Relaxed structures from a DFT study of an O vacancy near the interface of Al2O3 on 4H-SiC(0001)

They can include metastable forms and reference structures, such as a clean host or a free molecule. Learned potentials proposed many of the starting structures, and made any amorphous part.

A periodic cell (Al100C150H8O161Si150, charge +1, net moment 1 μB), relaxed in HSE06:
569
Lattice="10.6706 11.0892 0 -11.5242 11.0892 0 0.2194 0.2714 24.2736" pbc="T T T"
C -3.365 11.879 0.131
C 7.726 11.883 0.115
C -0.792 3.092 0.23
C -3.804 3.742 0.214
C -4.629 6.65 0.229
C 0.425 8.208 0.216
C -5.527 9.62 0.19
C 5.577 9.623 0.182
C -8.548 10.472 0.245
C -1.216 14.162 0.239
C -4.232 14.822 0.227
C -7.263 15.516 0.181
C 3.829 15.527 0.193
C -5.051 17.737 0.227
C -0.014 19.285 0.192
C -7.68 7.508 0.265
C 3.417 7.512 0.283
C -2.432 8.911 0.257
C 2.575 10.477 0.283
C -0.382 11.18 0.299
C -6.371 12.597 0.314
C 4.726 12.604 0.323
C -2.869 19.988 0.268
C 0.028 0.1 0.43
C 2.191 2.335 0.362
C 1.277 5.245 0.397
C -1.652 5.977 0.435
C 1.761 13.424 0.399
C 0.843 16.319 0.37
C -2.083 17.057 0.43
Si -2.51 2.52 0.795
Si -6.373 6.188 0.777
Si 4.723 6.183 0.772
Si -4.216 8.396 0.798
Si 6.876 8.392 0.808
Si 8.973 10.676 0.845
Si -5.057 11.347 0.812
Si 6.038 11.352 0.81
Si -2.935 13.601 0.805
Si 5.16 14.356 0.85
Si 0.439 1.85 0.867
Si -3.382 5.445 0.91
Si 1.692 7.019 0.888
Si -7.197 9.204 0.89
Si 3.91 9.206 0.909
Si -10.249 9.889 0.856
Si 0.86 9.897 0.894
Si -2.11 10.677 0.862
Si 0.011 12.924 0.912
Si -5.939 14.348 0.855
Si -3.81 16.527 0.911
Si 1.261 18.098 0.859
Si 2.618 4.052 1.007
Si -1.197 7.699 0.995
Si -8.059 12.154 0.968
Si 3.046 12.159 0.998
Si 2.186 15.142 1.024
Si -1.629 18.778 0.994
Si -0.405 4.745 1.075
Si -0.836 15.823 1.063
C -2.513 2.519 2.724
C -6.375 6.224 2.709
C 4.723 6.22 2.707
C -4.202 8.435 2.715
C 6.889 8.432 2.721
C -5.069 11.382 2.726
C 6.026 11.384 2.727
C -2.937 13.606 2.732
C 0.476 1.806 2.774
C -3.378 5.468 2.793
C 1.739 6.969 2.787
C -1.228 7.705 2.848
C -7.225 9.204 2.765
C 3.879 9.203 2.781
C -10.202 9.919 2.762
C 0.903 9.924 2.783
C -2.085 10.666 2.759
C 8.998 10.663 2.755
C -8.069 12.14 2.814
C 3.032 12.147 2.838
C 0.05 12.891 2.797
C -5.937 14.352 2.755
C 5.162 14.357 2.754
C -3.806 16.554 2.793
C 1.312 18.054 2.767
C -1.655 18.789 2.845
C 2.604 4.02 2.851
C -0.394 4.741 2.899
C 2.176 15.115 2.863
C -0.818 15.827 2.891
Si -1.243 1.299 3.39
Si -2.115 4.231 3.438
Si -5.092 4.995 3.392
Si 3.035 5.755 3.419
Si -2.949 7.201 3.411
Si -5.925 7.948 3.355
Si 5.171 7.942 3.363
Si -8.925 8.689 3.403
Si 2.177 8.691 3.419
Si -0.809 9.439 3.423
Si -3.792 10.159 3.378
Si 7.297 10.157 3.381
Si -6.768 10.908 3.407
Si 4.331 10.908 3.419
Si -9.785 11.642 3.407
Si 1.317 11.644 3.429
Si -1.668 12.388 3.404
Si -4.645 13.113 3.368
Si 6.452 13.115 3.368
Si -7.627 13.871 3.433
Si 3.474 13.877 3.443
Si -2.54 15.319 3.437
Si -5.52 16.08 3.39
Si 2.608 16.85 3.42
Si -3.377 18.288 3.41
Si -1.242 20.527 3.412
Si 0.898 3.51 3.465
Si 0.049 6.479 3.47
Si 0.47 14.598 3.473
Si -0.376 17.565 3.462
C -1.237 1.3 5.291
C 0.903 3.507 5.337
C -2.1 4.243 5.322
C -5.085 4.996 5.289
C 3.037 5.74 5.31
C 0.05 6.471 5.342
C -2.947 7.209 5.302
C -5.929 7.95 5.265
C 5.168 7.946 5.271
C -8.917 8.687 5.298
C 2.183 8.686 5.309
C -0.805 9.437 5.308
C -3.794 10.161 5.277
C 7.3 10.16 5.279
C -6.779 10.905 5.293
C 4.32 10.905 5.303
C -9.774 11.642 5.297
C 1.326 11.643 5.313
C -1.662 12.388 5.299
C -4.649 13.117 5.274
C 6.447 13.118 5.275
C -7.631 13.863 5.314
C 3.469 13.867 5.323
C 0.478 14.598 5.343
C -2.524 15.333 5.32
C -5.512 16.084 5.287
C 2.61 16.833 5.311
C -0.375 17.561 5.335
C -3.374 18.297 5.3
C -1.234 20.527 5.3
Si 0.472 1.781 5.933
Si 2.613 4.01 5.937
Si -0.386 4.741 5.947
Si -3.377 5.486 5.927
Si -6.353 6.232 5.924
Si 4.744 6.229 5.924
Si 1.758 6.963 5.948
Si -1.238 7.71 5.931
Si -4.227 8.442 5.916
Si 6.87 8.44 5.918
Si -7.206 9.18 5.917
Si 3.893 9.178 5.924
Si 0.904 9.916 5.935
Si -2.092 10.662 5.919
Si 9.004 10.664 5.916
Si -5.072 11.392 5.909
Si 6.026 11.393 5.915
Si -8.064 12.135 5.919
Si 3.037 12.137 5.929
Si 0.047 12.871 5.94
Si -2.951 13.61 5.927
Si 8.145 13.609 5.928
Si -5.919 14.357 5.916
Si 5.18 14.36 5.922
Si 2.188 15.103 5.942
Si -0.811 15.832 5.946
Si -3.803 16.574 5.923
Si 1.331 18.055 5.945
Si -1.664 18.799 5.926
Si 0.474 21.007 5.925
C 0.479 1.779 7.816
C 2.615 4.007 7.821
C -0.382 4.739 7.827
C -3.363 5.492 7.808
C 4.747 6.229 7.812
C 1.759 6.953 7.83
C -1.234 7.711 7.807
C -4.228 8.443 7.804
C 6.87 8.441 7.804
C -7.208 9.181 7.813
C 3.889 9.179 7.818
C 0.91 9.908 7.817
C -2.091 10.663 7.802
C 9.005 10.664 7.802
C -5.079 11.39 7.793
C 6.019 11.39 7.801
C -8.062 12.137 7.801
C 3.039 12.138 7.811
C 0.055 12.869 7.821
C -2.952 13.612 7.812
C 8.143 13.611 7.816
C -5.913 14.363 7.802
C 5.186 14.364 7.809
C 2.19 15.098 7.825
C -0.806 15.831 7.826
C -3.79 16.581 7.803
C 4.321 17.32 7.813
C 1.332 18.046 7.828
C -1.66 18.802 7.803
C 0.481 20.999 7.809
Si -0.816 3.005 8.434
Si -1.659 5.991 8.446
Si -2.521 8.936 8.436
Si 8.576 8.937 8.435
Si -8.489 10.419 8.445
Si -0.373 11.136 8.432
Si -3.383 11.882 8.431
Si 7.713 11.883 8.44
Si -6.349 12.634 8.414
Si 4.751 12.635 8.425
Si -9.334 13.369 8.441
Si 1.767 13.371 8.447
Si -1.239 14.097 8.431
Si -4.21 14.871 8.449
Si -7.197 15.59 8.434
Si 3.903 15.592 8.44
Si -2.085 17.082 8.441
Si 0.047 19.274 8.448
Si -0.802 22.226 8.43
Si 1.328 5.228 8.46
Si -4.639 6.717 8.454
Si 3.464 7.455 8.453
Si 0.474 8.182 8.451
Si -5.501 9.67 8.456
Si 5.596 9.667 8.458
Si 2.611 10.418 8.452
Si 6.887 14.872 8.458
Si 0.903 16.32 8.46
Si -5.066 17.804 8.45
Si 3.039 18.547 8.452
C -0.827 2.989 10.312
C -1.639 6.007 10.318
C -4.632 6.714 10.337
C 3.456 7.448 10.35
C 0.485 8.168 10.345
C -2.524 8.943 10.312
C 8.573 8.943 10.313
C -8.488 10.433 10.35
C -0.366 11.121 10.313
C -3.401 11.876 10.324
C 7.692 11.876 10.339
C -6.348 12.648 10.285
C 4.753 12.647 10.296
C -1.247 14.082 10.307
C -7.193 15.583 10.328
C 3.907 15.585 10.334
C -2.066 17.097 10.312
C -5.058 17.797 10.334
C 3.031 18.544 10.349
C 0.058 19.263 10.343
C -0.796 22.212 10.313
C 1.327 5.208 10.367
C -5.51 9.669 10.366
C 5.586 9.659 10.363
C 2.613 10.431 10.356
C -9.327 13.376 10.351
C 1.775 13.376 10.357
C -4.195 14.892 10.365
C 6.901 14.894 10.376
C 0.903 16.303 10.367
Si 0.474 1.767 10.895
Si 2.629 4.008 10.938
Si -0.412 4.726 10.94
Si 4.765 6.225 10.937
Si -7.219 9.179 10.949
Si 0.911 9.887 10.947
Si -2.095 10.659 10.898
Si 9 10.66 10.902
Si -8.035 12.163 10.947
Si 0.05 12.856 10.893
Si -2.959 13.595 10.88
Si 8.131 13.597 10.901
Si -5.896 14.361 10.904
Si 5.201 14.362 10.92
Si 2.204 15.1 10.943
Si -0.836 15.82 10.936
Si 4.339 17.318 10.94
Si 0.481 20.982 10.948
Si -3.312 5.555 11.036
Si 1.754 6.924 10.964
Si -1.239 7.729 10.957
Si -4.221 8.431 10.994
Si 6.875 8.425 10.991
Si 3.878 9.17 10.953
Si -5.114 11.401 10.966
Si 5.977 11.387 10.977
Si 3.067 12.161 10.956
Si -3.738 16.638 11.025
Si 1.329 18.02 10.961
Si -1.664 18.818 10.952
H 0.496 1.719 12.372
H 4.735 6.194 12.428
H 0.071 12.81 12.368
H 4.306 17.292 12.431
O -0.529 4.641 12.523
O -2.01 10.733 12.531
O 9.088 10.732 12.539
O -3.062 13.517 12.543
O -0.957 15.745 12.518
O 2.799 4.02 12.621
O 1.843 6.874 12.629
O -1.345 7.906 12.61
O -4.183 8.306 12.593
O 6.913 8.287 12.589
O -7.341 9.284 12.603
O 3.753 9.258 12.607
O 0.9 9.688 12.592
O 5.754 11.434 12.608
O -5.324 11.497 12.605
O -7.891 12.262 12.625
O 3.216 12.253 12.634
O 8.025 13.53 12.569
O -5.893 14.281 12.579
O 5.198 14.283 12.593
O 2.368 15.113 12.625
O 1.417 17.981 12.625
O -1.769 18.988 12.607
O 0.468 20.794 12.598
O -3.108 5.735 12.661
O -3.532 16.806 12.654
Al -2.982 7.439 13.546
Al 4.254 10.832 13.473
Al -6.834 10.867 13.479
Al -7.464 14.01 13.524
Al 3.611 13.997 13.546
Al -3.416 18.497 13.536
Al 1.633 19.597 13.644
Al -1.721 4.066 13.67
Al 2.033 8.491 13.657
Al -0.923 9.438 13.676
Al -1.944 12.121 13.74
Al -4.603 13.388 13.694
Al -2.156 15.157 13.652
Al -1.378 20.52 13.676
Al 9.133 12.12 13.759
Al 6.487 13.45 13.756
Al 2.567 5.413 13.921
Al 2.142 16.506 13.924
O -1.185 13.691 14.138
O -0.763 2.591 14.168
O -0.61 11.113 14.407
O 10.43 11.086 14.459
O -3.79 14.822 14.545
O -3.345 3.773 14.592
O -2.387 8.916 14.615
O -8.352 10.128 14.604
O 2.742 10.141 14.6
O -3.548 12.099 14.59
O 7.531 12.108 14.61
O -6.41 12.992 14.611
O 4.723 13.041 14.633
O -2.824 19.952 14.605
O 3.95 4.379 14.722
O 2.898 7.074 14.719
O 3.515 15.476 14.73
O 2.475 18.176 14.711
O 0.498 8.79 14.767
O 0.094 19.933 14.784
Al -10.043 10.951 14.87
Al 1.097 11.021 14.867
O 1.61 12.737 14.89
O 0.848 15.619 14.945
O 1.288 4.522 14.954
O -9.555 12.672 14.965
Al 0.709 2.773 15.088
O -1.305 5.194 15.054
O -5.903 10.424 15.097
Al 0.295 13.863 15.051
O -1.764 16.287 15.054
O -3.441 6.826 15.238
O 5.165 10.467 15.152
O -3.908 17.875 15.236
Al -3.106 5.148 15.715
Al -3.596 16.176 15.675
Al -4.402 11.174 15.766
Al 6.702 11.169 15.798
Al 0.171 5.486 15.96
Al -7.225 9.582 16.023
Al -0.279 16.556 15.955
Al 3.83 9.62 16.069
Al -2.935 8.393 16.217
Al -6.782 12.479 16.244
Al 4.325 12.453 16.235
Al -3.369 19.411 16.197
Al -7.081 15.484 16.409
Al 4.021 15.468 16.415
Al 2.847 7.167 16.474
Al 2.434 18.234 16.468
O 0.984 6.901 16.599
Al 0.382 8.626 16.592
O 0.596 10.66 16.622
O -0.551 13.447 16.635
O 0.571 17.961 16.577
Al -0.003 19.689 16.601
O -0.139 2.412 16.703
O -10.516 10.637 16.689
O -5.297 15.458 16.741
O -6.551 7.98 16.802
O 4.54 8.013 16.844
O 2.321 8.881 16.843
O 5.798 15.457 16.773
O -8.761 8.875 16.873
O -3.73 10.022 16.905
O 7.429 9.987 16.898
O -5.118 12.476 16.868
O 5.977 12.459 16.896
O -7.549 11.081 16.999
O 3.488 11.119 17.04
O 3.635 13.847 17.138
O -7.456 13.871 17.15
O -1.791 19.472 17.085
O -1.382 8.46 17.16
O -2.187 5.123 17.318
O 3.263 5.541 17.265
O -2.712 16.015 17.285
O 2.822 16.608 17.26
Al 0.373 0.992 17.559
O 0.378 4.729 17.619
Al -0.176 12.008 17.57
O -0.107 15.787 17.62
O -3.803 7.471 17.712
Al -4.664 14.029 17.681
Al 6.403 14.023 17.695
Al -1.487 14.601 17.73
O -4.236 18.486 17.744
Al -1.067 3.653 17.775
Al -9.068 10.49 17.795
Al 1.935 10.424 17.864
O 8.102 13.758 18.047
O -2.995 13.652 18.097
Al -5.469 7.77 18.197
Al 5.616 7.754 18.23
O -9.563 12.232 18.327
Al 1.888 5.202 18.419
Al -2.432 6.535 18.358
O 1.429 12.162 18.391
Al 1.441 16.239 18.397
Al -3.037 17.332 18.365
O 0.601 9.091 18.636
O -1.412 11.196 18.563
Al 2.851 13.183 18.569
Al -8.185 13.266 18.636
O 0.115 19.961 18.649
Al 7.208 10.236 18.688
Al -4.006 10.298 18.686
O 5.617 9.447 18.943
O -5.582 9.469 18.886
O 10.04 11.487 18.921
Al -1.606 19.71 18.867
Al -1.191 9.119 18.986
O 2.368 3.584 19.238
O -0.893 13.683 19.23
O 1.937 14.628 19.189
O 2.756 9.979 19.336
O -5.428 14.494 19.342
O -1.742 18.019 19.338
O -0.572 2.882 19.364
O -1.266 7.282 19.439
O -8.509 10.038 19.376
Al -2.373 12.516 19.409
Al 8.688 12.713 19.43
O 5.736 14.562 19.383
O 5.32 6.436 19.541
O -5.728 6.451 19.504
O 7.12 11.818 19.453
O -6.931 12.219 19.494
O 4.198 12.294 19.515
O -2.915 9.32 19.62
O 8.392 9.272 19.564
O -4.17 11.884 19.564
O 1.7 6.455 19.694
Al -6.847 10.386 19.712
Al 4.358 10.471 19.686
O 1.29 17.5 19.684
O -2.943 5.544 19.756
O -3.505 16.457 19.802
Al 1.393 19.444 19.808
Al -4.594 5.14 19.937
Al 1.79 8.439 19.851
Al -5.17 16.131 19.995
Al 0.574 13.923 20.113
Al 0.97 2.94 20.158
Al -5.588 13.061 20.431
O -7.61 8.192 20.494
O 3.367 8.129 20.646
Al 5.334 13.277 20.559
Al 10.605 11.329 20.666
Al -1.66 6.314 20.926
Al -2.151 17.256 20.936
Al -6.661 6.903 21.043
O -0.896 9.708 20.972
O -10.123 12.45 21.031
O 1.067 12.46 21.049
Al 4.412 6.897 21.102
O -1.234 20.748 21.096
O -1.926 12.238 21.214
O 9.189 12.269 21.232
O 0.237 15.258 21.199
O 0.709 4.236 21.262
Al -2.588 9.194 21.417
Al 8.562 9.167 21.428
Al 1.035 16.906 21.428
Al 1.519 5.855 21.459
O 1.369 9.13 21.531
O -6.616 10.335 21.481
O 4.524 10.325 21.452
Al -0.386 11.354 21.515
O 0.994 19.936 21.522
O 3.417 5.473 21.626
O -7.154 13.629 21.582
O 3.905 13.704 21.637
O 2.969 16.608 21.618
O -0.069 6.867 21.746
O -2.807 7.409 21.731
O -0.581 17.878 21.711
O -3.26 18.458 21.651
O -4.639 5.151 21.773
O -5.354 7.874 21.843
O -4.354 13.404 21.796
O 6.74 13.42 21.772
O -5.133 16.209 21.823
O 5.729 7.872 21.866
O 7.284 10.332 21.924
O -1.856 4.71 22.02
Al -8.081 9.312 22.042
O -3.85 10.352 21.977
O -2.308 15.726 22.028
Al 3.031 9.345 22.059
Al -8.588 12.532 22.093
Al 2.475 12.545 22.182
Al -3.285 12.019 22.395
Al 7.824 12.015 22.369
Al -3.441 3.962 22.523
Al -0.008 8.545 22.537
Al -5.36 9.58 22.507
Al 5.765 9.589 22.493
Al -3.908 15.013 22.542
Al -0.457 19.577 22.507
Al -4.207 6.785 22.576
Al -7.601 15.14 22.626
Al -4.643 17.863 22.574
Al 3.437 15.205 22.657
Al -0.267 4.272 22.77
Al -0.693 15.285 22.753
O -8.493 10.95 23.004
O -7.523 8.064 23.122
O 3.521 8.053 23.144
O -1.738 9.176 23.135
O 2.762 10.978 23.056
O 2.575 2.804 23.175
O -0.009 11.491 23.16
O 2.125 13.93 23.217
O 0.784 16.358 23.227
O -2.197 20.193 23.151
O 1.223 5.306 23.262
H -6.169 12.865 23.493
H 4.912 12.867 23.504
H -1.382 6.301 23.62
H -1.805 17.373 23.616
